Relaxed structures from a DFT study of interstitial H near the interface of SiO2 on Si(110)

They can include metastable forms and reference structures, such as a clean host or a free molecule. Learned potentials proposed many of the starting structures, and made any amorphous part.

A periodic cell (H7O73Si152, charge -1), relaxed in HSE06:
232
Lattice="10.8886 0 0 0 11.5491 0 -0.1241 0.8352 31.0585" pbc="T T T"
Si 1.527 4.099 0.547
Si 1.513 0.319 0.646
Si 7.931 2.17 0.659
Si 2.87 6.052 0.696
Si 7.961 6.089 0.653
Si 1.442 7.904 0.695
Si 2.731 9.871 0.743
Si 2.914 2.206 0.794
Si 8.064 9.936 0.822
Si 6.627 0.222 0.862
Si 6.675 4.141 0.874
Si 6.686 8.041 0.875
Si 0.03 4.122 2.446
Si 0.013 0.303 2.512
Si 9.505 2.206 2.458
Si 9.518 6.044 2.463
Si -0.007 7.962 2.565
Si 9.542 9.913 2.631
Si 4.07 6.045 2.715
Si 3.997 9.888 2.725
Si 5.346 0.256 2.79
Si 4.057 2.215 2.813
Si 5.403 4.128 2.805
Si 5.383 7.997 2.792
Si 1.291 0.286 4.523
Si 8.185 2.2 4.468
Si 1.283 4.132 4.487
Si 8.189 6.046 4.47
Si 1.294 7.968 4.545
Si 6.819 0.275 4.596
Si 2.632 2.211 4.633
Si 6.836 4.126 4.617
Si 2.65 6.048 4.57
Si 6.829 7.973 4.613
Si 2.632 9.901 4.601
Si 8.181 9.903 4.567
Si 9.495 2.199 6.433
Si 10.846 4.129 6.437
Si 9.493 6.053 6.44
Si 5.42 0.28 6.492
Si 10.851 0.278 6.468
Si 4.053 2.207 6.505
Si 5.427 4.126 6.501
Si 4.053 6.046 6.47
Si 5.421 7.973 6.501
Si 10.851 7.971 6.483
Si 4.052 9.901 6.485
Si 9.502 9.9 6.501
Si 1.339 0.277 8.388
Si 6.764 0.278 8.415
Si 2.697 2.203 8.418
Si 8.129 2.201 8.363
Si 1.332 4.126 8.365
Si 6.768 4.125 8.42
Si 2.699 6.048 8.394
Si 8.123 6.052 8.366
Si 1.34 7.973 8.398
Si 6.762 7.975 8.43
Si 2.701 9.9 8.415
Si 8.123 9.901 8.408
Si -0.031 0.277 10.308
Si 4.044 2.2 10.342
Si 9.492 2.199 10.283
Si -0.036 4.126 10.285
Si 5.408 4.125 10.338
Si 4.048 6.05 10.323
Si 9.495 6.052 10.28
Si -0.031 7.976 10.317
Si 4.048 9.899 10.35
Si 9.501 9.901 10.313
Si 5.408 11.825 10.336
Si 5.409 7.975 10.356
Si 2.658 2.198 12.242
Si 8.153 2.197 12.22
Si 1.307 4.133 12.223
Si 6.785 4.12 12.24
Si 2.674 6.057 12.23
Si 8.14 6.051 12.205
Si 8.151 9.9 12.238
Si 6.787 11.82 12.237
Si 1.315 7.978 12.256
Si 6.79 7.982 12.268
Si 2.679 9.897 12.271
Si 1.308 11.814 12.251
Si 4.054 2.186 14.127
Si 5.378 4.131 14.129
Si 4.068 6.088 14.123
Si 9.495 6.058 14.124
Si 5.392 11.815 14.132
Si 9.501 2.189 14.159
Si -0.04 4.117 14.155
Si -0.03 7.975 14.199
Si 5.424 7.997 14.195
Si 4.036 9.89 14.204
Si 9.495 9.894 14.17
Si -0.033 11.82 14.191
Si 8.114 2.207 16.03
Si 1.458 4.109 15.97
Si 6.736 4.108 16.026
Si 8.064 6.05 15.987
Si 2.719 6.061 16.026
Si 8.069 9.92 16.048
Si 6.738 11.85 16.044
Si 2.755 2.164 16.066
Si 2.674 9.898 16.148
Si 1.32 11.85 16.122
Si 1.312 7.966 16.153
Si 6.708 7.994 16.183
H 10.679 2.132 16.303
Si 9.736 2.342 17.735
Si 9.516 5.95 17.798
Si 0.2 4.221 17.876
Si 9.43 9.998 17.938
Si 4.117 2.188 17.997
Si 5.461 4.109 18.006
Si 4.037 5.987 17.969
Si 10.669 7.985 17.987
Si 5.428 11.788 17.997
Si -0.029 11.851 18.036
Si 5.277 7.947 18.145
Si 3.968 9.966 18.146
O 8.684 2.773 19.027
O 8.608 5.522 19.116
H 3.209 2.198 19.182
O 1.004 4.39 19.323
O 3.112 5.968 19.331
O 8.533 10.116 19.328
O 6.395 11.69 19.33
O 6.42 4.101 19.35
O 0.822 11.614 19.436
O 3.086 10.266 19.525
Si 8.019 4.096 19.638
O 6.081 7.679 19.584
Si 1.912 5.375 20.22
Si 7.428 10.852 20.233
Si 0.268 7.94 20.275
Si 1.742 10.662 20.353
O 1.053 6.612 20.799
O 1.023 9.283 20.781
H 9.829 7.937 20.918
Si 6.118 8.188 21.105
O 6.689 9.697 21.098
O 8.327 4.08 21.214
O 8.071 11.895 21.29
O 2.497 4.559 21.479
O 1.965 11.451 21.743
O 4.642 8.236 21.792
O 6.975 7.203 22.088
O 3.051 2.119 22.359
O 4.936 3.961 22.35
Si 3.339 3.699 22.517
Si 8.732 4.577 22.667
Si 7.691 0.822 22.78
O 6.582 1.986 22.804
O 9.181 6.14 22.767
Si 2.067 0.978 22.934
O 9.961 3.713 23.239
Si 8.104 7.246 23.261
O 0.688 1.666 23.433
Si 6.078 3.406 23.363
Si 4.465 8.345 23.393
O 8.434 8.836 23.444
O 7.366 4.366 23.538
O 9.013 1.278 23.562
O 7.034 11.142 23.565
O 3.238 9.302 23.773
Si 10.195 2.285 23.96
O 4.111 6.879 24.003
O 5.842 8.906 24.047
O 2.94 4.053 24.058
Si 7.252 9.692 24.187
O 2.687 11.796 24.249
H 0.464 9.189 24.386
O 0.82 10.036 24.651
O 5.356 3.293 24.822
O 7.844 6.823 24.828
Si 2.414 10.283 24.757
Si 3.907 3.806 25.337
Si 3.603 6.703 25.532
O 10.109 2.531 25.572
O 2.001 6.957 25.641
O 7.625 9.913 25.745
O 10.287 7.139 25.939
O 9.061 4.874 26.145
O 4.005 5.24 26.091
Si 8.806 6.466 26.08
O 3.282 2.69 26.31
O 2.904 10.055 26.291
H 6.698 12.246 26.256
O 4.359 7.844 26.376
Si 9.47 3.434 26.75
Si 0.809 7.038 26.726
Si 6.804 10.88 26.766
O 5.349 10.255 26.974
Si 4.093 9.281 27.067
O 8.148 2.797 27.447
O 8.12 7.03 27.429
O 1.4 1.303 27.602
Si 2.672 2.285 27.734
O 0.9 5.767 27.692
O 1.02 8.305 27.692
O 10.502 3.59 27.991
O 7.519 10.882 28.213
O 9.897 12.025 28.381
O 2.195 3.632 28.498
O 9.708 9.429 28.532
O 3.766 1.497 28.632
Si 0.814 4.463 28.611
O 3.874 8.904 28.63
O 7.382 4.955 28.733
Si 7.466 3.36 28.804
Si 7.412 6.552 28.793
Si 0.573 12.116 28.774
O 5.946 2.846 28.893
O 5.902 7.135 28.878
Si 0.382 9.18 28.868
O 1.14 10.608 28.936
Si 8.952 10.81 28.9
Si 4.76 7.997 29.641
Si 4.813 2.064 29.719
O 8.312 2.93 30.129
O 8.283 6.987 30.101
O 0.704 1.318 30.202
O 0.579 4.856 30.162
O 0.504 8.51 30.329
O 3.755 7.011 30.442
O 8.829 10.891 30.501
O 5.526 0.9 30.579
O 4.002 3.034 30.725
O 5.519 8.989 30.658
H 3.547 10.707 30.658
H 5.591 5.03 30.802

A periodic cell (H13O146Si304, charge +1), relaxed in HSE06:
463
Lattice="10.8886 11.5491 0 -10.8886 11.5491 0 -0.1241 0.8352 31.0585" pbc="T T T"
Si 1.53 4.094 0.549
Si 1.529 15.644 0.549
Si -9.376 11.864 0.641
Si 1.511 11.863 0.641
Si 2.87 6.047 0.693
Si -2.928 6.086 0.657
Si 1.443 7.899 0.692
Si -8.157 9.867 0.735
Si 2.731 9.867 0.734
Si -2.957 13.715 0.655
Si 7.931 13.715 0.653
Si -2.929 17.635 0.656
Si 2.871 17.596 0.692
Si 1.444 19.449 0.692
Si -2.826 9.931 0.821
Si 8.061 9.933 0.818
Si -7.975 13.749 0.793
Si 2.912 13.749 0.79
Si -4.202 8.036 0.876
Si 6.686 8.037 0.872
Si -4.26 11.767 0.858
Si 6.626 11.768 0.853
Si -4.211 15.686 0.872
Si 6.677 15.687 0.871
Si 0.031 4.118 2.444
Si 0.031 15.668 2.445
Si 0.014 0.298 2.508
Si -1.379 2.202 2.452
Si -1.366 6.041 2.462
Si 0.014 11.847 2.51
Si -1.379 13.751 2.454
Si -1.366 17.591 2.463
Si -0.004 7.959 2.563
Si -1.344 9.908 2.628
Si -0.004 19.509 2.564
Si -1.344 21.458 2.625
Si 4.075 6.04 2.711
Si -6.89 9.883 2.718
Si 3.999 9.883 2.716
Si 4.074 17.589 2.712
Si -5.506 7.993 2.792
Si 5.384 7.993 2.79
Si -5.541 11.799 2.786
Si 5.347 11.8 2.783
Si -6.827 13.757 2.809
Si 4.061 13.758 2.806
Si -5.484 15.671 2.802
Si 5.404 15.671 2.802
Si 1.29 4.127 4.479
Si -2.697 6.042 4.466
Si 1.3 7.963 4.539
Si -9.592 11.83 4.516
Si 1.297 11.83 4.515
Si -2.701 13.746 4.462
Si 8.188 13.746 4.46
Si 1.289 15.677 4.482
Si -2.696 17.592 4.467
Si 1.3 19.513 4.54
Si 2.655 6.044 4.564
Si -4.055 7.969 4.609
Si 6.834 7.97 4.607
Si -8.253 9.896 4.596
Si -2.704 9.899 4.562
Si 2.636 9.896 4.594
Si 8.185 9.9 4.56
Si -4.064 11.819 4.589
Si 6.825 11.82 4.585
Si -8.253 13.756 4.627
Si 2.635 13.756 4.625
Si -4.046 15.672 4.611
Si 6.842 15.671 4.61
Si 2.654 17.593 4.565
Si -1.385 2.195 6.422
Si -0.037 4.126 6.427
Si -1.388 6.049 6.431
Si -1.386 13.744 6.425
Si -0.038 15.674 6.431
Si -1.388 17.599 6.434
Si -0.032 0.274 6.459
Si 4.061 6.043 6.461
Si -5.463 7.968 6.495
Si -0.032 7.967 6.475
Si 5.427 7.969 6.493
Si -6.829 9.897 6.477
Si -1.379 9.895 6.493
Si 4.06 9.897 6.474
Si -5.463 11.825 6.483
Si -0.033 11.822 6.458
Si 5.426 11.825 6.479
Si -6.827 13.752 6.496
Si 4.061 13.752 6.492
Si -5.456 15.672 6.492
Si 5.433 15.671 6.493
Si 4.061 17.591 6.461
Si -0.032 19.517 6.476
Si -1.378 21.446 6.491
Si 8.136 13.746 8.35
Si 1.341 4.123 8.35
Si -2.757 6.049 8.356
Si 2.707 6.045 8.383
Si -4.118 7.971 8.421
Si 1.35 7.97 8.386
Si 6.773 7.972 8.418
Si -8.18 9.896 8.406
Si -2.758 9.894 8.398
Si 2.709 9.895 8.403
Si 8.132 9.895 8.396
Si -9.54 11.822 8.375
Si -4.114 11.821 8.403
Si 1.348 11.82 8.374
Si 6.776 11.823 8.399
Si -8.185 13.749 8.406
Si -2.755 13.746 8.352
Si 2.702 13.748 8.402
Si -4.11 15.672 8.408
Si 1.341 15.672 8.356
Si 6.779 15.671 8.409
Si -2.756 17.598 8.36
Si 2.707 17.593 8.384
Si 1.352 19.518 8.386
Si -1.381 2.196 10.265
Si -0.027 4.126 10.269
Si 4.062 6.048 10.309
Si -1.384 6.053 10.268
Si -5.469 7.972 10.349
Si -0.016 7.971 10.307
Si 5.422 7.971 10.344
Si -6.829 9.894 10.339
Si -1.38 9.891 10.303
Si 4.061 9.895 10.334
Si -10.91 11.819 10.294
Si -5.472 11.819 10.322
Si -0.027 11.818 10.289
Si 5.417 11.82 10.317
Si -6.831 13.745 10.326
Si -1.384 13.744 10.268
Si 4.057 13.747 10.319
Si -5.472 15.671 10.322
Si -0.029 15.673 10.278
Si 5.418 15.671 10.325
Si -1.382 17.602 10.275
Si 4.061 17.596 10.309
Si -0.013 19.52 10.308
Si -1.373 21.441 10.299
Si 1.329 4.13 12.196
Si -2.738 6.053 12.194
Si 2.694 6.051 12.218
Si 1.334 7.975 12.245
Si -2.73 9.891 12.228
Si 8.168 9.891 12.222
Si -9.559 11.811 12.227
Si -4.098 11.805 12.228
Si 1.326 11.813 12.218
Si 6.803 11.804 12.213
Si -8.214 13.744 12.226
Si -2.748 13.739 12.19
Si 2.676 13.742 12.22
Si 8.146 13.742 12.187
Si -4.098 15.671 12.227
Si 1.329 15.681 12.208
Si 6.794 15.674 12.227
Si -2.739 17.598 12.202
Si 2.696 17.6 12.222
Si 1.337 19.523 12.247
Si -4.101 7.978 12.27
Si 6.792 7.982 12.266
Si -8.191 9.898 12.265
Si 2.69 9.9 12.252
Si -1.364 2.192 14.085
Si -0.024 4.123 14.117
Si -1.386 6.058 14.11
Si 4.076 6.068 14.122
Si -5.472 11.818 14.137
Si -0.021 11.802 14.149
Si 5.438 11.805 14.122
Si -6.825 13.725 14.115
Si -1.362 13.728 14.087
Si 4.103 13.715 14.079
Si -5.491 15.657 14.121
Si -0.027 15.661 14.139
Si 5.418 15.66 14.136
Si -1.384 17.613 14.127
Si 4.086 17.614 14.119
Si -5.469 7.991 14.204
Si -0.017 7.97 14.181
Si 5.393 8.005 14.173
Si -6.85 9.897 14.214
Si -1.391 9.88 14.163
Si 4.026 9.911 14.198
Si -0.023 19.531 14.179
Si -1.389 21.446 14.162
Si -0.017 23.368 14.158
Si 1.463 4.101 15.946
Si 1.56 15.603 15.898
Si -2.928 17.637 15.913
Si -2.814 6.054 15.972
Si 2.717 6.061 16.023
Si -2.815 9.899 16.042
Si 8.073 9.912 16.039
Si -4.115 11.843 16.049
Si 6.785 11.861 16.042
Si -2.694 13.745 16
Si 2.835 13.655 16.023
Si 8.215 13.752 16.013
Si -4.129 15.63 16.028
Si 6.792 15.643 16.037
Si 2.732 17.616 16.027
Si 1.298 7.958 16.147
Si -9.554 11.85 16.095
Si 1.341 11.83 16.075
Si -8.105 13.717 16.065
Si 1.303 19.514 16.134
Si -4.189 7.982 16.191
Si 6.643 8.035 16.169
Si -8.213 9.899 16.169
Si 2.676 9.881 16.162
H -0.41 16.774 17.239
Si 0.178 4.198 17.845
Si -1.39 5.934 17.79
Si 0.346 15.477 17.837
Si -1.576 17.738 17.755
Si -1.252 2.342 17.912
Si -1.477 9.943 17.944
Si -1.29 13.798 17.911
Si -1.483 21.559 17.944
Si 4.029 5.978 17.964
Si -0.21 7.951 17.996
Si -5.429 11.792 18.001
Si -0.029 11.78 18.006
Si 5.466 11.787 17.99
Si -6.751 13.733 18.012
Si 4.142 13.723 17.987
Si -5.419 15.665 17.992
Si 5.472 15.652 17.992
Si 4.045 17.523 17.96
Si -0.184 19.586 18.006
Si -0.039 23.395 18.025
Si -5.609 7.938 18.166
Si 5.263 7.943 18.167
Si -6.905 9.975 18.162
Si 3.982 9.98 18.158
O -2.302 5.509 19.101
H 3.202 13.74 19.148
O -2.266 14.258 19.148
O 8.597 14.311 19.12
O -2.109 16.959 19.066
H -7.654 13.748 19.199
O 0.995 4.338 19.282
O 3.106 5.907 19.316
O -2.338 10.106 19.343
O 8.546 10.109 19.347
O -4.45 11.699 19.318
O 6.434 11.698 19.314
O -4.437 15.733 19.326
O 0.93 15.933 19.278
O 3.084 17.44 19.292
O -10.035 11.615 19.387
O 0.857 11.613 19.378
O 6.377 15.672 19.373
O -7.774 10.293 19.538
O 3.124 10.31 19.536
O -4.817 7.665 19.599
O 6.099 7.67 19.581
Si -2.928 4.138 19.697
Si -2.873 15.657 19.688
Si 1.901 5.319 20.206
Si 1.898 16.883 20.209
Si 0.281 7.918 20.281
Si 1.757 10.667 20.346
Si -3.449 10.843 20.251
Si 7.434 10.852 20.253
Si 0.275 19.48 20.301
Si -9.132 10.676 20.351
O 1.057 9.268 20.722
O 1.047 20.826 20.738
O 1.046 6.567 20.766
O 1.044 18.125 20.769
H -1.038 7.937 20.935
H -1.051 19.48 20.938
Si -4.781 8.182 21.126
Si 6.118 8.18 21.116
O -4.218 9.696 21.083
O 6.667 9.698 21.082
O -2.589 4.131 21.247
O -2.556 15.704 21.235
O -2.8 11.886 21.297
O 8.079 11.894 21.299
O 2.461 16.031 21.437
O 2.479 4.504 21.458
O -8.961 11.466 21.732
O 1.917 11.464 21.726
O -6.26 8.231 21.794
O 4.64 8.209 21.785
O -3.911 7.206 22.096
O -3.886 18.755 22.076
O -5.957 15.503 22.336
O 4.921 15.507 22.334
O -7.827 13.644 22.362
O 3.059 13.639 22.355
Si -7.551 15.226 22.519
Si 3.33 15.22 22.514
Si -2.176 4.6 22.715
Si -2.159 16.153 22.718
O -1.712 6.157 22.794
Si -3.193 12.373 22.79
Si 7.688 12.378 22.794
O -4.276 13.561 22.773
O 6.597 13.56 22.783
O -1.697 17.71 22.8
Si -8.835 12.527 22.945
Si 2.054 12.518 22.941
O -0.954 3.71 23.247
O -0.941 15.255 23.243
Si -2.791 7.266 23.287
Si -2.784 18.818 23.285
O 0.68 1.686 23.422
Si -6.443 8.346 23.402
Si 4.452 8.332 23.392
O -2.475 8.859 23.446
O 0.687 13.232 23.428
Si -4.818 14.957 23.363
Si 6.061 14.961 23.364
O -2.468 20.41 23.445
O -3.541 15.936 23.548
O -3.553 4.389 23.56
O -3.883 11.154 23.555
O 7.002 11.152 23.553
O -1.869 12.814 23.571
O 9.012 12.816 23.575
O -7.672 9.302 23.767
O 3.226 9.294 23.752
Si -0.701 2.286 23.975
O 4.103 6.867 24
O -5.061 8.912 24.038
O 5.835 8.9 24.025
Si -0.695 13.831 23.978
O 2.917 15.596 24.039
O 4.096 18.426 24.001
O 2.935 4.044 24.05
Si -3.659 9.709 24.196
Si 7.231 9.708 24.192
O -8.228 11.781 24.247
O 2.668 11.77 24.238
O 0.8 10.047 24.61
O 0.792 21.608 24.625
H 0.384 9.186 24.66
H 0.374 20.751 24.7
O -3.046 6.843 24.848
Si -8.502 10.27 24.765
Si 2.393 10.257 24.753
O -5.546 14.821 24.809
O 5.322 14.823 24.806
O -3.048 18.39 24.842
Si -6.991 15.342 25.338
Si 3.878 15.346 25.331
Si 3.608 6.695 25.537
Si 3.596 18.25 25.535
O -0.779 2.533 25.58
O -0.78 14.084 25.58
O 1.995 18.509 25.647
O 2.007 6.955 25.653
O -3.283 9.936 25.747
O 7.602 9.932 25.744
O -0.593 7.148 25.938
O -0.6 18.7 25.94
O -1.82 4.879 26.139
O 4.008 5.228 26.084
Si -2.073 6.473 26.093
O -1.823 16.428 26.136
O 3.989 16.78 26.078
Si -2.079 18.023 26.092
O -8.009 10.026 26.292
O 2.884 10.015 26.28
H -4.206 12.262 26.283
H 6.684 12.262 26.273
O -7.62 14.228 26.304
O 3.246 14.233 26.296
O -6.526 7.84 26.371
O 4.376 7.838 26.366
Si 0.814 7.031 26.738
Si 0.808 18.582 26.739
Si -1.422 3.44 26.757
Si -4.105 10.892 26.782
Si 6.784 10.893 26.777
Si -1.424 14.99 26.758
O -5.563 10.266 26.964
O 5.326 10.268 26.964
Si -6.805 9.273 27.069
Si 4.088 9.269 27.064
O -2.754 7.035 27.442
O -2.75 14.352 27.441
O 8.14 14.353 27.441
O -2.762 18.582 27.44
O -9.495 12.845 27.603
O 1.388 12.845 27.605
O 0.896 5.759 27.697
O 1.017 8.302 27.696
Si -8.223 13.824 27.736
Si 2.658 13.826 27.733
O 0.893 17.309 27.695
O 1.015 19.852 27.697
O -0.393 3.587 27.999
O -0.398 15.14 27.999
O -3.386 10.871 28.225
O 7.505 10.876 28.219
O -1.005 12.018 28.381
O 9.887 12.021 28.378
O 2.192 3.625 28.497
O -1.188 9.422 28.529
O 2.187 15.174 28.499
O -1.189 20.974 28.529
Si 0.813 4.455 28.618
O -7.016 8.895 28.63
O 3.873 8.892 28.624
O -7.124 13.041 28.629
O 3.765 13.046 28.619
Si 0.809 16.007 28.619
O -3.503 4.957 28.734
O -3.503 16.503 28.735
Si -3.471 6.553 28.801
Si -10.325 12.113 28.776
Si 0.559 12.111 28.777
Si -3.427 14.909 28.804
Si 7.462 14.911 28.803
Si -3.475 18.099 28.801
O -4.981 7.137 28.878
Si 0.373 9.174 28.874
O 1.13 10.604 28.944
Si -1.947 10.802 28.902
Si 8.943 10.807 28.899
O -4.947 14.396 28.891
O 5.941 14.399 28.889
O -4.984 18.681 28.88
Si 0.372 20.726 28.875
O 1.131 22.154 28.944
Si -6.127 7.991 29.643
Si 4.759 7.99 29.641
Si -6.078 13.61 29.717
Si 4.809 13.612 29.711
O -2.601 6.987 30.109
O -2.579 14.474 30.126
O 8.309 14.476 30.124
O -2.602 18.535 30.107
O 0.579 4.849 30.168
O -10.192 12.867 30.203
O 0.693 12.865 30.204
O 0.576 16.401 30.169
O 0.495 8.502 30.334
O 0.494 20.053 30.335
O 3.754 7.003 30.441
O 3.757 18.551 30.442
O -2.059 10.881 30.504
O 8.828 10.887 30.501
O -5.362 12.447 30.577
O 5.524 12.448 30.572
O -5.374 8.984 30.664
O 5.513 8.985 30.661
H -7.336 10.705 30.656
H 3.55 10.705 30.653
O -6.888 14.579 30.724
O 3.997 14.578 30.719
H -5.299 16.575 30.803
H 5.589 16.575 30.803
